Relaxed surfaces of AuPdAl2 (Fm-3m)

Miller indices refer to the conventional cell with roughly a = 6.3 Å. A slab's termination, or an adsorbate's site, needn't be the most stable one. Unless it was free, the lattice is the bulk crystal's, which may come from another functional.

A (110) slab (14 Al, 7 Au and 7 Pd atoms), relaxed in r2SCAN:
28
Lattice="4.3971 0 0 0 6.2185 0 0 0 27.4713" pbc="T T F"
Au 0 0 7.079
Al 2.199 1.548 7.078
Al 2.199 4.67 7.078
Pd 0 3.109 7.231
Al 0 1.53 9.253
Al 0 4.688 9.253
Au 2.199 3.109 9.358
Pd 2.199 0 9.451
Au 0 0 11.534
Al 2.199 1.569 11.534
Al 2.199 4.65 11.534
Pd 0 3.109 11.568
Pd 2.199 0 13.736
Al 0 1.547 13.736
Au 2.199 3.109 13.736
Al 0 4.672 13.736
Au 0 0 15.937
Al 2.199 1.569 15.937
Pd 0 3.109 15.903
Al 2.199 4.65 15.937
Pd 2.199 0 18.02
Au 2.199 3.109 18.113
Al 0 1.53 18.219
Al 0 4.688 18.219
Pd 0 3.109 20.24
Au 0 0 20.393
Al 2.199 1.548 20.393
Al 2.199 4.67 20.393

A (331) slab (32 Al, 16 Au and 16 Pd atoms), relaxed in r2SCAN with the first 22 atoms held:
64
Lattice="8.7942 0 0 2.1986 9.5833 0 0 0 25.6929" pbc="T T F"
Al 2.199 5.548 11.063
Al 6.596 5.548 11.063
Pd 4.397 4.035 11.42
Pd 8.794 4.035 11.42
Al 2.199 2.522 11.776
Al 6.596 2.522 11.776
Au 4.397 1.009 12.133
Au 8.794 1.009 12.133
Al 4.397 9.079 12.49
Al 8.794 9.079 12.49
Pd 2.199 7.566 12.846
Pd 6.596 7.566 12.846
Al 4.397 6.053 13.203
Al 8.794 6.053 13.203
Au 2.199 4.539 13.56
Au 6.596 4.539 13.56
Al 4.397 3.026 13.916
Al 8.794 3.026 13.916
Pd 2.199 1.513 14.273
Pd 6.596 1.513 14.273
Al 0 0 14.63
Al 4.397 0 14.63
Pd 4.397 2.757 7.496
Al 2.243 1.379 7.639
Al 6.554 1.382 7.628
Au 6.603 9.443 7.847
Au 8.793 0.028 7.88
Al 8.82 8.036 8.169
Al 4.373 8.052 8.167
Al 4.394 5.073 8.722
Pd 2.209 6.632 8.679
Pd 6.58 6.61 8.685
Al 8.795 5.163 8.839
Au 2.13 3.645 9.107
Au 6.666 3.64 9.104
Al 8.795 2.099 9.466
Al 4.397 2.016 9.732
Pd 2.185 0.523 10.179
Pd 6.609 0.522 10.175
Al 2.203 8.585 10.31
Al 6.589 8.582 10.307
Au 4.396 7.04 10.741
Au 8.791 7.078 10.776
Au 8.797 8.053 14.917
Au 4.398 8.091 14.952
Al 2.205 6.55 15.386
Al 6.591 6.546 15.383
Pd 4.411 5.026 15.514
Pd 8.781 5.026 15.518
Al 2.198 3.533 15.961
Al 6.595 3.449 16.227
Au 4.466 1.903 16.586
Au 8.724 1.908 16.589
Al 6.595 0.386 16.854
Al 2.201 0.475 16.971
Pd 2.214 8.522 17.008
Pd 6.586 8.499 17.014
Al 4.421 7.08 17.526
Al 8.768 7.095 17.524
Au 6.597 5.52 17.813
Au 2.191 5.688 17.846
Al 4.352 4.169 18.054
Al 8.836 4.167 18.065
Pd 2.198 2.791 18.197

A (111) slab (16 Al, 8 Au and 8 Pd atoms), relaxed in r2SCAN with the first 14 atoms held:
32
Lattice="4.3971 0 0 0 7.616 0 0 0 28.6409" pbc="T T F"
Au 0 2.539 11.628
Au 2.199 6.347 11.628
Al 2.199 1.269 12.525
Al 0 5.077 12.525
Pd 0 0 13.423
Pd 2.199 3.808 13.423
Al 0 2.539 14.32
Al 2.199 6.347 14.32
Au 2.199 1.269 15.218
Au 0 5.077 15.218
Al 0 0 16.116
Al 2.199 3.808 16.116
Pd 0 2.539 17.013
Pd 2.199 6.347 17.013
Al 0 5.066 7.332
Au 2.199 3.877 8.052
Au 0 7.53 8.161
Al 0 2.516 8.742
Al 2.199 6.366 8.787
Pd 2.199 1.279 9.683
Pd 0 5.048 10.077
Al 0 0.039 10.72
Al 2.199 3.749 10.662
Al 2.199 1.225 17.941
Al 0 5.115 17.933
Au 2.199 3.808 18.622
Au 0 7.567 19.032
Al 2.199 6.25 19.917
Pd 2.199 1.226 20.408
Pd 0 4.835 20.443
Al 0 2.319 20.54
Al 2.199 3.748 21.271

A (211) slab (18 Al, 9 Au and 9 Pd atoms), relaxed in r2SCAN:
36
Lattice="4.3971 0 0 0 10.7707 0 0 0 24.4347" pbc="T T F"
Al 2.199 6.169 7.206
Al 2.199 0.866 7.279
Au 2.199 3.515 7.352
Pd 2.199 8.88 7.37
Al 0 7.804 7.76
Au 0 10.579 8.138
Al 0 2.52 8.255
Pd 0 5.282 8.423
Al 2.199 4.517 9.72
Au 2.199 7.187 9.716
Al 2.199 9.861 9.681
Pd 2.199 1.841 9.913
Al 0 0.803 10.741
Au 0 3.575 10.909
Al 0 6.294 10.896
Pd 0 9.042 11.186
Au 2.199 0 12.217
Pd 2.199 5.385 12.217
Al 2.199 8.039 12.153
Al 2.199 2.732 12.282
Pd 0 1.729 13.249
Al 0 4.477 13.539
Au 0 7.196 13.525
Al 0 9.967 13.694
Pd 2.199 8.929 14.522
Au 2.199 3.583 14.719
Al 2.199 6.254 14.715
Al 2.199 0.909 14.754
Pd 0 5.489 16.012
Al 0 8.25 16.18
Au 0 0.191 16.297
Al 0 2.967 16.674
Pd 2.199 1.89 17.065
Au 2.199 7.256 17.082
Al 2.199 4.601 17.229
Al 2.199 9.905 17.156
